Relaxed structures from a DFT study of the reaction Si-CH3 + NH3 → Si-NH2 + CH4 of one molecule with one Si-CH3 bond in hydrogenated amorphous silicon carbide (SiC:H) with 42% H (modelled as Si40C44H60)

They can include metastable forms, forms that only their symmetry keeps from distorting, and reference structures, such as a clean host or a free molecule. Many lattices were held, and may come from another functional. Learned potentials proposed many of the starting structures, and made any amorphous part.

A cell of the film with the gas or its products, at a minimum along the reaction's path (44 C, 63 H, 1 N and 40 Si atoms), relaxed in r2SCAN+rVV10:
148
Lattice="11.4474 0.0899 0.2457 0.0923 10.924 -0.1013 0.2457 -0.1011 11.2469" pbc="T T T"
H 2.974 6.267 0.013
C 1.936 2.599 0.142
Si 3.068 1.085 0.309
H 6.279 9.527 0.406
C 3.475 5.407 0.466
H 2.833 9.635 0.598
C 2.155 10.499 0.554
H 5.375 0.638 1.027
C 9.491 5.123 1.032
Si 5.209 5.92 0.979
C 8.619 8.182 1.017
C 10.595 2.16 1.06
H 7.365 2.825 1.071
Si 10.482 8.782 1.06
H 10.501 5.508 1.227
H 2.153 7.664 1.242
H 4.901 7.334 1.257
H 11.186 7.548 1.446
C 4.499 1.069 1.529
H 3.017 5.29 1.454
Si 9.585 0.648 1.595
Si 0.731 2.747 1.626
H 5.471 3.731 1.806
H 4.786 2.038 1.937
H 9.046 4.918 2.018
H 0.636 4.149 2.114
H 1.398 6.286 2.073
C 1.905 7.241 2.214
H 7.107 10.087 2.216
Si 1.274 10.686 2.173
C 5.654 4.675 2.342
C 10.877 10.226 2.262
H 4.254 0.402 2.364
H 7.283 1.163 2.425
H 6.738 4.691 2.518
H 5.47 8.228 2.644
H 1.231 7.907 2.736
Si 7.737 8.842 2.696
H 6.465 6.805 2.805
H 2.815 7.085 2.8
C 8.28 1.225 2.874
C 1.281 1.533 2.89
H 8.509 2.291 2.991
H 2.335 1.729 3.128
C 6.282 7.793 3.23
H 2.73 9.053 3.336
N 2.269 9.949 3.374
H 10.768 7.982 3.616
H 3.384 5.11 3.717
H 8.64 6.275 3.661
H 0.741 1.643 3.833
Si 10.504 9.404 3.935
H 4.481 2.057 3.972
Si 4.752 4.577 3.981
H 7.903 3.617 4.079
H 2.649 10.535 4.106
H 10.646 4.484 4.159
C 8.685 9.464 4.238
H 0.892 6.941 4.26
Si 8.289 0.489 4.619
H 10.566 1.536 4.635
C 4.609 2.836 4.73
H 5.067 9.98 4.656
C 8.754 6.35 4.752
Si 5.567 7.441 4.932
H 4.147 7.917 4.996
C 7.725 3.587 5.159
Si 10.452 5.529 5.218
C 0.424 6.597 5.175
H 0.939 9.962 5.224
C 5.592 5.632 5.282
C 9.839 1.426 5.443
H 2.031 2.162 5.45
Si 8.433 8.044 5.513
Si 7.417 5.351 5.617
C 11.352 9.733 5.622
Si 6.189 2.584 5.684
H 2.704 5.186 5.71
H 1.159 6.008 5.727
C 6.753 0.789 5.811
Si 5.856 10.07 5.922
Si 3.235 2.774 6.071
Si 9.221 3.08 6.162
C 6.662 8.294 6.178
H 8.208 10.022 6.333
C 3.072 4.567 6.53
Si 11.343 8.093 6.548
Si 10.315 0.091 6.695
C 10.256 4.625 6.859
Si 4.822 5.052 6.921
C 9.564 7.809 7.039
C 8.747 10.462 7.158
H 0.865 2.837 7.334
C 5.769 3.44 7.355
H 2.438 4.721 7.403
H 4.309 8.953 7.369
Si 7.552 0.972 7.519
C 7.62 5.741 7.499
C 4.821 9.917 7.454
H 1.69 7.015 7.601
H 4.053 10.666 7.597
C 8.48 2.584 7.721
C 3.443 1.929 7.785
Si 9.371 6.116 7.839
C 0.958 7.799 7.831
H 2.915 0.978 7.866
Si 6.579 7.329 7.881
H 1.542 8.707 8.028
H 4.013 7.099 8.053
Si 7.317 4.013 8.174
Si 11.465 3.993 8.164
C 4.912 6.48 8.168
H 0.416 0.694 8.306
H 0.86 5.041 8.346
Si 8.881 9.043 8.272
C 10.824 0.469 8.449
H 2.796 2.613 8.361
Si 5.123 2.236 8.65
Si 9.695 1.912 8.934
Si 5.891 10.011 8.999
C 6.472 0.85 9.05
H 2.143 10.172 9.096
H 4.862 6.075 9.188
C 7.269 8.667 9.169
H 2.775 4.338 9.417
C 9.931 6.408 9.69
Si 11.584 7.48 9.723
Si 10.21 10.157 9.711
C 10.847 3.122 9.775
H 10.424 5.451 9.935
H 4.984 9.743 10.144
H 3.857 0.778 10.193
H 6.636 6.447 10.238
Si 7.976 1.233 10.3
C 5.076 3.143 10.295
H 1.09 6.534 10.251
Si 1.317 10.343 10.323
Si 6.808 4.018 10.392
Si 0.566 1.811 10.532
C 11.432 9.12 10.627
Si 3.366 3.828 10.68
H 5.261 2.348 11.028
C 6.947 5.783 11.057
Si 7.86 9.171 11.058
C 8.963 10.755 11.086
C 7.966 2.838 11.284
Si 9.808 3.362 11.412
Si 8.788 6.365 11.366

A cell of the film after the reaction, with the volatile product taken out (43 C, 59 H, 1 N and 40 Si atoms), relaxed in r2SCAN+rVV10:
143
Lattice="11.4474 0.0899 0.2457 0.0923 10.924 -0.1013 0.2457 -0.1011 11.2469" pbc="T T T"
Si 8.544 6.48 0.128
C 1.955 2.567 0.236
Si 9.588 3.48 0.204
Si 3.089 1.047 0.328
H 6.304 9.493 0.415
C 3.399 5.501 0.519
H 2.853 9.561 0.456
C 2.186 10.435 0.494
H 5.403 0.603 1.04
C 9.506 5.145 1.049
Si 5.166 5.966 1.016
C 8.653 8.183 1.014
Si 10.511 8.77 1.038
C 10.613 2.157 1.103
H 7.371 2.843 1.089
H 10.511 5.541 1.25
H 4.869 7.382 1.306
C 4.52 1.011 1.549
H 2.897 5.501 1.501
H 11.331 7.601 1.461
Si 9.57 0.651 1.583
Si 0.77 2.597 1.748
H 5.378 3.762 1.831
H 4.795 1.975 1.98
H 9.051 4.951 2.034
Si 1.256 10.474 2.095
H 7.143 10.104 2.193
C 10.834 10.224 2.204
H 4.285 0.324 2.372
H 7.272 1.181 2.432
H 0.721 3.942 2.384
C 5.602 4.702 2.359
H 6.689 4.687 2.514
H 2.58 8.531 2.513
H 5.496 8.268 2.655
Si 7.763 8.863 2.694
H 6.478 6.832 2.808
C 8.274 1.248 2.869
C 1.334 1.262 2.934
H 8.504 2.316 2.973
N 2.096 9.273 3.005
H 2.39 1.45 3.172
C 6.306 7.821 3.236
H 10.752 8.006 3.585
H 8.636 6.298 3.666
H 3.367 5.203 3.766
H 0.804 1.333 3.887
Si 10.505 9.428 3.894
H 4.453 2.114 4.003
Si 4.728 4.632 4.013
H 2.007 9.058 3.987
H 7.899 3.647 4.093
H 0.815 6.992 4.115
H 10.617 4.5 4.162
C 8.697 9.505 4.239
Si 8.293 0.531 4.619
H 10.568 1.611 4.628
H 5.071 10.02 4.665
C 4.592 2.892 4.76
C 8.756 6.384 4.756
Si 5.579 7.484 4.938
H 4.162 7.963 4.991
C 0.434 6.646 5.077
C 7.723 3.626 5.174
Si 10.458 5.56 5.21
H 0.963 10.088 5.235
C 5.595 5.676 5.301
C 9.845 1.476 5.438
H 2.007 2.255 5.466
Si 8.441 8.082 5.508
Si 7.419 5.389 5.627
H 1.22 6.073 5.572
C 11.386 9.787 5.579
Si 6.183 2.63 5.703
C 6.758 0.837 5.819
H 2.695 5.254 5.783
Si 5.863 10.114 5.927
Si 3.22 2.833 6.101
Si 9.226 3.124 6.171
C 6.675 8.337 6.182
H 8.21 10.071 6.327
Si 11.369 8.124 6.499
C 3.078 4.622 6.585
Si 10.326 0.136 6.68
C 10.277 4.669 6.864
Si 4.833 5.101 6.947
C 9.591 7.851 7.019
C 8.758 10.508 7.148
H 0.866 2.864 7.35
C 5.774 3.486 7.383
H 4.317 9.001 7.381
Si 7.56 1.021 7.526
H 2.467 4.765 7.476
C 7.632 5.782 7.506
C 4.836 9.962 7.465
H 1.682 6.989 7.56
H 4.074 10.718 7.609
C 8.495 2.633 7.739
C 3.436 1.978 7.812
Si 9.386 6.154 7.832
C 0.971 7.793 7.787
H 2.922 1.019 7.887
Si 6.595 7.373 7.886
H 1.581 8.684 7.991
H 4.031 7.152 8.068
Si 11.474 4.021 8.185
Si 7.325 4.057 8.2
C 4.928 6.531 8.187
H 0.425 0.738 8.305
Si 8.9 9.083 8.254
C 10.836 0.505 8.439
H 2.783 2.649 8.397
H 0.866 5.065 8.374
Si 5.115 2.291 8.682
Si 9.71 1.944 8.948
Si 5.912 10.052 9.005
H 2.119 10.211 9.034
C 6.477 0.9 9.061
H 4.879 6.131 9.208
C 7.293 8.703 9.164
H 2.707 4.319 9.519
C 9.932 6.427 9.684
Si 11.591 7.495 9.689
Si 10.218 10.186 9.701
C 10.868 3.139 9.809
H 10.421 5.467 9.925
H 3.878 0.801 10.204
H 1.103 6.555 10.211
H 5.019 9.772 10.157
Si 7.982 1.266 10.306
C 5.06 3.194 10.347
H 6.628 6.479 10.266
Si 1.322 10.354 10.283
Si 6.806 4.054 10.426
Si 0.584 1.827 10.579
C 11.437 9.13 10.596
Si 3.335 3.852 10.783
H 5.258 2.386 11.064
C 6.926 5.82 11.094
Si 7.885 9.178 11.053
C 8.963 10.776 11.078
H 3.199 6.241 11.22
C 7.979 2.866 11.305

A cell of the film with the gas or its products, at a minimum along the reaction's path (44 C, 63 H, 1 N and 40 Si atoms), relaxed in r2SCAN+rVV10:
148
Lattice="11.5108 0.0147 0.3365 0.017 11.3964 0.351 0.337 0.3487 11.2962" pbc="T T T"
H 0.721 6.529 0.245
C 2.927 0.843 0.25
H 7.467 1.289 0.338
Si 1.161 1.518 0.411
H 10.252 3.87 0.419
C 4.203 3.801 0.546
H 6.674 8.119 0.501
H 3.265 4.36 0.638
H 8.948 6.252 0.58
C 8.076 0.54 0.893
Si 10.39 8.125 0.94
C 11.196 0.379 0.978
H 5.395 10.188 1.067
Si 9.652 1.531 1.208
H 4.606 3.629 1.549
H 6.892 5.385 1.487
C 9.471 6.617 1.475
H 10.221 5.847 1.715
Si 1.73 8.973 1.673
Si 3.611 0.087 1.868
C 1.098 2.58 1.964
H 1.834 3.395 1.997
H 0.113 3.042 2.097
C 5.303 10.553 2.097
H 1.954 5.765 2.176
H 4.758 6.738 2.244
Si 6.786 0.185 2.251
H 7.917 4.304 2.413
H 6.709 8.435 2.363
C 11.28 8.959 2.41
H 6.263 1.578 2.464
C 7.261 5.181 2.502
H 9.686 2.038 2.611
Si 2.364 7.106 2.675
H 8.292 9.014 2.721
Si 11.077 10.739 2.84
Si 8.346 6.668 2.925
C 2.814 9.926 2.893
H 3.825 2.318 3.058
H 6.409 4.897 3.115
C 4.232 7.251 3.065
C 7.506 8.335 3.107
C 3.405 1.322 3.244
Si 4.479 9.165 3.176
H 9.696 10.92 3.338
Si 1.554 1.527 3.511
H 11.454 5.015 3.795
C 0.697 11.228 3.989
H 3.89 0.923 4.144
C 1.288 7.786 4.158
Si 10.929 8.149 4.184
H 6.117 2.244 4.342
H 4.181 4.861 4.271
H 1.943 5.134 4.27
C 7.356 11.038 4.323
C 9.447 6.708 4.439
Si 1.862 9.749 4.464
H 8.388 11.354 4.478
H 0.666 3.47 4.602
H 6.721 0.236 4.66
Si 4.579 6.255 4.658
Si 6.977 9.236 4.696
H 8.582 3.778 4.761
Si 10.513 5.3 4.919
C 5.13 9.309 4.915
H 9.847 0.492 5.05
C 1.286 2.672 5.022
H 10.053 2.822 4.985
H 6.475 4.846 5.045
N 6.111 2.715 5.247
H 2.27 3.148 5.153
Si 1.656 6.269 5.172
C 9.54 3.737 5.297
C 6.321 5.886 5.367
H 4.854 8.346 5.376
H 5.135 2.762 5.538
C 10.651 9.225 5.75
Si 11.071 11.1 5.735
H 4.573 0.396 5.772
Si 8.036 6.643 5.786
H 6.582 2.105 5.914
C 3.255 6.667 6.038
C 7.63 8.384 6.26
Si 4.459 10.323 6.325
H 6.006 5.732 6.413
C 11.548 5.985 6.382
C 2.579 9.871 6.365
H 8.335 11.542 6.495
Si 0.658 2.195 6.744
H 3.488 5.929 6.823
Si 9.136 9.216 6.877
C 11.612 0.409 7.032
Si 11.457 7.847 6.967
Si 2.387 8.099 6.984
Si 9.239 3.838 7.128
C 8.492 5.589 7.362
C 8.542 10.97 7.403
H 5.43 7.238 7.52
H 8.211 2.875 7.623
Si 0.332 4.979 7.592
H 1.788 4.675 7.71
H 7.481 5.289 7.701
Si 6.445 8.297 7.715
C 5.563 9.934 7.84
Si 1.599 10.841 7.824
H 3.861 0.472 7.887
H 6.46 1.122 7.933
C 10.877 3.404 7.982
C 10.067 8.138 8.206
C 2.917 0.375 8.44
H 4.553 3.115 8.393
Si 6.955 11.106 8.403
Si 10.049 11.461 8.39
Si 2.25 2.132 8.543
Si 8.935 6.777 8.75
H 4.925 9.903 8.734
C 2.788 7.849 8.793
H 2.633 6.776 8.979
H 3.855 8.034 8.968
C 3.717 3.169 9.105
H 11.561 5.836 9.115
H 3.439 4.227 9.203
C 7.388 7.713 9.263
Si 10.483 9.491 9.416
C 0.718 10.117 9.379
C 10.007 0.946 9.647
Si 10.757 2.67 9.741
H 6.699 6.995 9.74
C 0.992 2.094 9.892
H 9.414 6.011 9.934
Si 1.759 8.757 10.068
C 7.316 10.72 10.177
Si 11.654 0.365 10.391
H 4.869 11.047 10.417
H 11.554 7.047 10.461
Si 7.774 8.959 10.618
Si 3.424 11.249 10.566
H 5.706 2.005 10.651
H 6.464 11.096 10.744
Si 4.34 2.592 10.818
C 0.571 7.617 10.89
Si 8.87 11.284 11.022
C 9.57 9.461 11.08
H 8.972 3.722 11.19
C 10.01 3.382 11.306
H 5.251 4.794 11.309
C 2.836 9.617 11.28
H 3.767 9.042 11.448

A cell of the film with the gas or its products, at a minimum along the reaction's path (44 C, 63 H, 1 N and 40 Si atoms), relaxed in r2SCAN+rVV10:
148
Lattice="11.5108 0.0147 0.3365 0.017 11.3964 0.351 0.337 0.3487 11.2962" pbc="T T T"
C 2.887 0.77 0.428
H 6.43 3.656 0.429
H 0.723 6.464 0.422
H 7.467 1.236 0.495
H 2.462 4.126 0.489
Si 1.13 1.439 0.602
H 10.31 3.783 0.617
C 3.525 3.881 0.593
H 6.666 8.061 0.653
H 8.895 6.217 0.753
C 8.068 0.486 1.057
Si 10.39 8.056 1.11
C 11.179 0.294 1.15
H 5.409 10.145 1.237
Si 9.65 1.452 1.387
C 9.456 6.547 1.638
H 3.783 3.924 1.656
H 10.198 5.761 1.845
Si 1.745 8.906 1.843
H 7.656 4.624 2.105
C 1.027 2.485 2.169
H 1.698 3.348 2.221
C 5.306 10.509 2.267
Si 6.779 0.157 2.424
H 1.967 5.703 2.368
H 4.795 6.685 2.425
Si 3.624 11.427 2.388
H 6.761 8.396 2.52
H 6.265 1.552 2.634
C 11.292 8.88 2.581
H 11.525 2.89 2.654
H 9.664 1.945 2.794
N 7.354 5.268 2.825
Si 2.385 7.043 2.851
H 8.339 8.962 2.923
Si 11.081 10.659 3.015
Si 8.373 6.626 3.111
C 2.823 9.863 3.064
H 3.804 2.277 3.179
C 4.255 7.196 3.239
C 7.534 8.293 3.289
Si 4.493 9.114 3.344
C 3.402 1.279 3.397
H 6.611 4.88 3.382
H 9.702 10.829 3.522
Si 1.551 1.453 3.693
H 11.483 4.962 3.965
C 0.707 11.153 4.163
H 3.915 0.917 4.296
C 1.309 7.723 4.334
H 4.201 4.796 4.427
Si 10.95 8.085 4.358
H 1.967 5.065 4.455
C 7.357 11.016 4.497
C 9.482 6.662 4.615
Si 1.875 9.683 4.636
H 8.392 11.329 4.637
H 6.733 0.235 4.829
H 0.708 3.415 4.787
Si 4.588 6.191 4.825
H 8.637 3.735 4.882
Si 6.99 9.207 4.862
Si 10.543 5.246 5.09
C 5.142 9.263 5.083
H 9.86 0.429 5.217
C 1.303 2.598 5.207
H 10.086 2.769 5.169
H 6.52 4.754 5.202
H 2.299 3.043 5.349
Si 1.677 6.206 5.348
C 9.566 3.685 5.468
C 6.346 5.786 5.535
H 4.87 8.3 5.545
H 4.583 0.356 5.941
C 10.669 9.162 5.915
Si 11.079 11.034 5.906
Si 8.068 6.588 5.956
C 3.28 6.605 6.211
C 7.642 8.328 6.413
C 2.593 9.812 6.533
Si 4.469 10.28 6.492
H 6.027 5.632 6.58
C 11.572 5.924 6.56
H 8.344 11.488 6.665
Si 0.66 2.125 6.921
H 3.511 5.867 6.997
Si 9.151 9.159 7.035
Si 11.48 7.791 7.134
C 11.616 0.339 7.205
Si 2.408 8.041 7.154
Si 9.251 3.787 7.298
C 8.514 5.542 7.536
C 8.552 10.908 7.567
H 5.462 7.177 7.68
H 8.205 2.835 7.776
Si 0.355 4.911 7.765
H 1.808 4.587 7.877
H 7.504 5.253 7.881
Si 6.465 8.252 7.87
C 5.572 9.881 8.002
Si 1.6 10.77 7.996
H 3.857 0.399 8.063
H 6.473 1.07 8.078
C 10.883 3.344 8.159
C 10.09 8.095 8.363
H 4.612 2.753 8.543
C 2.913 0.293 8.613
Si 6.963 11.057 8.564
Si 10.052 11.401 8.562
Si 2.249 2.049 8.711
Si 8.963 6.745 8.908
H 4.937 9.843 8.898
C 2.798 7.784 8.965
H 2.64 6.71 9.147
C 3.78 3.018 9.21
H 3.646 4.106 9.166
H 3.864 7.967 9.15
H 11.605 5.771 9.291
C 7.416 7.684 9.41
Si 10.486 9.435 9.59
C 0.721 10.049 9.554
C 10.012 0.888 9.818
Si 10.768 2.606 9.919
H 6.715 6.976 9.873
C 0.997 2.028 10.072
H 6.319 4.657 10.134
H 9.494 6.006 10.086
Si 1.765 8.69 10.242
C 7.319 10.673 10.34
H 11.563 6.977 10.631
H 4.873 11.036 10.6
Si 3.42 11.19 10.742
Si 7.776 8.912 10.78
H 7.88 5.107 10.859
H 6.47 11.052 10.909
Si 11.672 11.694 10.914
Si 4.2 2.599 11.024
H 5.634 2.197 11.129
C 6.838 4.876 11.072
C 0.574 7.549 11.063
Si 8.871 11.229 11.191
C 9.572 9.402 11.254
H 9.02 3.655 11.394
H 4.409 5.02 11.373
C 2.851 9.547 11.449
C 10.051 3.308 11.5
H 6.388 5.731 11.576
H 3.781 8.969 11.611

A cell of the film after the reaction, with the volatile product taken out (43 C, 59 H, 1 N and 40 Si atoms), relaxed in r2SCAN+rVV10:
143
Lattice="11.5108 0.0147 0.3365 0.017 11.3964 0.351 0.337 0.3487 11.2962" pbc="T T T"
C 2.91 0.785 0.421
H 0.703 6.472 0.42
H 7.449 1.23 0.504
Si 1.144 1.461 0.58
H 10.225 3.818 0.579
C 4.265 3.707 0.741
H 8.91 6.205 0.746
H 6.655 8.062 0.67
H 3.344 4.283 0.884
C 11.179 0.322 1.148
C 8.058 0.485 1.065
Si 10.371 8.065 1.109
H 5.391 10.146 1.242
Si 9.633 1.473 1.376
C 9.447 6.552 1.639
H 4.694 3.493 1.725
Si 1.717 8.917 1.843
H 10.196 5.78 1.873
H 7.594 4.657 2.046
C 1.079 2.524 2.133
H 1.817 3.339 2.163
H 0.094 2.987 2.264
H 1.954 5.708 2.349
C 5.291 10.508 2.273
Si 6.766 0.153 2.431
H 4.766 6.691 2.421
Si 3.613 11.431 2.392
H 6.744 8.433 2.523
H 6.25 1.548 2.636
C 11.265 8.899 2.58
N 7.273 5.325 2.737
H 9.67 1.986 2.777
Si 2.359 7.051 2.845
H 8.325 8.981 2.939
Si 11.061 10.681 3.01
Si 8.335 6.641 3.088
C 2.801 9.871 3.062
H 3.806 2.265 3.228
C 4.227 7.201 3.237
H 6.499 4.961 3.267
C 7.514 8.311 3.291
Si 4.469 9.116 3.347
C 3.388 1.269 3.415
H 9.681 10.862 3.511
Si 1.538 1.472 3.681
H 11.454 4.974 3.955
C 0.682 11.172 4.159
H 3.877 0.878 4.315
C 1.279 7.732 4.329
H 4.164 4.801 4.426
H 1.935 5.077 4.443
Si 10.919 8.095 4.356
C 7.336 11.016 4.508
C 9.44 6.661 4.604
Si 1.851 9.697 4.633
H 8.373 11.323 4.648
H 6.715 0.241 4.837
H 0.667 3.423 4.778
Si 4.555 6.195 4.823
H 8.609 3.733 4.871
Si 6.966 9.208 4.872
H 6.507 4.771 5.12
Si 10.51 5.252 5.078
C 5.117 9.262 5.087
H 9.833 0.436 5.223
C 1.276 2.614 5.194
H 10.062 2.772 5.151
H 2.267 3.073 5.331
Si 1.645 6.215 5.342
C 9.54 3.686 5.452
C 6.319 5.78 5.51
H 4.846 8.297 5.547
C 10.639 9.168 5.92
Si 11.056 11.043 5.906
H 4.571 0.35 5.954
Si 8.034 6.585 5.95
C 3.248 6.61 6.209
C 7.613 8.322 6.424
H 6.004 5.569 6.545
C 2.569 9.819 6.535
Si 4.448 10.274 6.498
C 11.538 5.93 6.55
H 8.316 11.48 6.668
Si 0.645 2.137 6.914
H 3.477 5.872 6.994
Si 9.122 9.154 7.045
Si 11.447 7.792 7.136
C 11.598 0.351 7.204
Si 2.377 8.047 7.152
Si 9.225 3.781 7.283
C 8.481 5.534 7.526
C 8.527 10.904 7.572
H 5.435 7.155 7.672
H 8.184 2.822 7.756
Si 0.317 4.919 7.757
H 1.772 4.61 7.872
H 7.471 5.239 7.869
Si 6.432 8.23 7.883
C 5.547 9.865 8.01
Si 1.585 10.786 7.996
H 3.847 0.419 8.061
H 6.437 1.055 8.082
C 10.857 3.345 8.146
C 10.057 8.079 8.375
C 2.902 0.321 8.613
H 4.521 3.1 8.574
Si 6.937 11.047 8.568
Si 10.032 11.4 8.559
Si 2.234 2.077 8.717
Si 8.924 6.72 8.918
H 4.911 9.835 8.906
C 2.77 7.788 8.962
H 2.601 6.715 9.14
H 3.837 7.96 9.146
C 3.689 3.126 9.293
H 11.551 5.775 9.282
H 3.389 4.176 9.411
C 7.375 7.651 9.432
C 0.703 10.058 9.55
Si 10.468 9.433 9.587
C 9.988 0.886 9.817
Si 10.737 2.609 9.907
H 6.69 6.931 9.912
C 0.971 2.036 10.062
H 9.403 5.947 10.098
Si 1.742 8.697 10.239
C 7.299 10.66 10.344
H 11.54 6.984 10.633
H 4.852 10.982 10.589
Si 3.408 11.19 10.738
H 5.685 1.911 10.783
Si 7.755 8.9 10.787
H 6.445 11.035 10.91
Si 11.653 11.704 10.913
Si 4.335 2.524 10.988
C 0.553 7.557 11.061
C 9.553 9.401 11.249
Si 8.85 11.225 11.193
H 8.948 3.656 11.34
C 2.82 9.557 11.45
C 9.988 3.324 11.47
H 5.311 4.703 11.504
H 3.751 8.983 11.618

A cell of the film after the reaction, with the volatile product taken out (43 C, 59 H, 1 N and 40 Si atoms), relaxed in r2SCAN+rVV10:
143
Lattice="11.5108 0.0147 0.3365 0.017 11.3964 0.351 0.337 0.3487 11.2962" pbc="T T T"
C 2.911 0.786 0.417
H 0.709 6.468 0.413
H 7.451 1.226 0.499
Si 1.144 1.46 0.576
H 10.224 3.816 0.574
C 4.215 3.73 0.727
H 8.915 6.2 0.741
H 6.657 8.058 0.666
H 3.289 4.309 0.818
C 11.18 0.32 1.143
C 8.059 0.481 1.06
Si 10.375 8.062 1.104
H 5.392 10.145 1.238
Si 9.634 1.471 1.372
C 9.45 6.55 1.635
H 4.597 3.531 1.733
Si 1.719 8.916 1.838
H 10.198 5.778 1.87
H 7.591 4.659 2.033
C 1.081 2.522 2.13
H 1.818 3.337 2.161
H 0.096 2.985 2.263
H 1.952 5.708 2.345
C 5.292 10.507 2.268
Si 6.767 0.152 2.426
H 4.768 6.689 2.417
Si 3.615 11.43 2.387
H 6.747 8.433 2.519
H 6.251 1.546 2.632
C 11.267 8.898 2.575
N 7.278 5.319 2.735
H 9.671 1.984 2.772
Si 2.36 7.05 2.841
H 8.329 8.979 2.936
Si 11.062 10.679 3.006
Si 8.336 6.637 3.083
C 2.803 9.869 3.057
H 3.808 2.262 3.228
C 4.228 7.199 3.232
H 6.511 4.948 3.272
C 7.517 8.309 3.286
Si 4.471 9.114 3.342
C 3.389 1.266 3.412
H 9.682 10.859 3.506
Si 1.54 1.47 3.678
H 11.454 4.971 3.95
C 0.683 11.169 4.155
H 3.877 0.873 4.312
C 1.28 7.73 4.324
H 4.166 4.798 4.421
H 1.936 5.076 4.437
Si 10.92 8.092 4.351
C 7.337 11.015 4.504
C 9.441 6.658 4.599
Si 1.852 9.694 4.629
H 8.373 11.323 4.644
H 6.715 0.239 4.832
H 0.663 3.418 4.773
Si 4.556 6.193 4.818
H 8.609 3.731 4.867
Si 6.967 9.206 4.868
H 10.061 2.769 5.146
H 6.507 4.767 5.117
Si 10.511 5.249 5.074
C 5.119 9.259 5.082
H 9.834 0.432 5.218
C 1.275 2.612 5.19
H 2.264 3.075 5.326
Si 1.646 6.212 5.337
C 9.54 3.683 5.448
C 6.32 5.777 5.506
H 4.848 8.294 5.542
Si 8.036 6.582 5.946
C 10.64 9.165 5.916
Si 11.057 11.04 5.902
H 4.573 0.347 5.951
C 3.249 6.607 6.204
C 7.614 8.319 6.42
H 6.005 5.564 6.541
C 11.539 5.927 6.545
C 2.57 9.816 6.53
Si 4.45 10.271 6.495
H 8.317 11.477 6.665
Si 0.645 2.134 6.909
H 3.477 5.868 6.989
Si 9.123 9.151 7.041
Si 11.448 7.789 7.131
Si 2.379 8.044 7.148
C 11.598 0.348 7.2
Si 9.226 3.778 7.279
C 8.482 5.531 7.522
C 8.528 10.9 7.568
H 5.437 7.151 7.668
H 8.185 2.82 7.753
Si 0.32 4.915 7.75
H 1.774 4.601 7.861
H 7.473 5.237 7.865
Si 6.433 8.226 7.879
C 5.548 9.861 8.006
Si 1.586 10.783 7.992
H 3.847 0.418 8.055
H 6.439 1.052 8.079
C 10.858 3.342 8.142
C 10.058 8.076 8.37
C 2.903 0.318 8.608
H 4.524 3.079 8.561
Si 6.939 11.043 8.565
Si 10.033 11.397 8.555
Si 2.233 2.074 8.711
Si 8.926 6.717 8.913
H 4.913 9.833 8.902
C 2.775 7.788 8.958
H 2.616 6.715 9.141
H 3.842 7.969 9.138
C 3.693 3.119 9.279
H 11.561 5.773 9.277
H 3.402 4.173 9.386
C 7.377 7.648 9.428
C 0.705 10.056 9.546
Si 10.47 9.43 9.582
C 9.99 0.883 9.812
Si 10.738 2.607 9.902
H 6.692 6.928 9.908
C 0.972 2.035 10.058
H 9.406 5.943 10.093
Si 1.745 8.696 10.235
C 7.301 10.656 10.34
H 11.543 6.982 10.627
H 4.855 10.989 10.584
Si 3.41 11.192 10.734
H 5.688 1.937 10.802
Si 7.757 8.896 10.784
H 6.447 11.031 10.906
Si 11.654 11.702 10.908
Si 4.327 2.533 10.984
C 0.558 7.554 11.057
C 9.555 9.398 11.245
Si 8.852 11.222 11.189
H 8.948 3.652 11.334
C 2.823 9.558 11.445
C 9.988 3.321 11.465
H 5.286 4.717 11.512
H 3.755 8.985 11.615
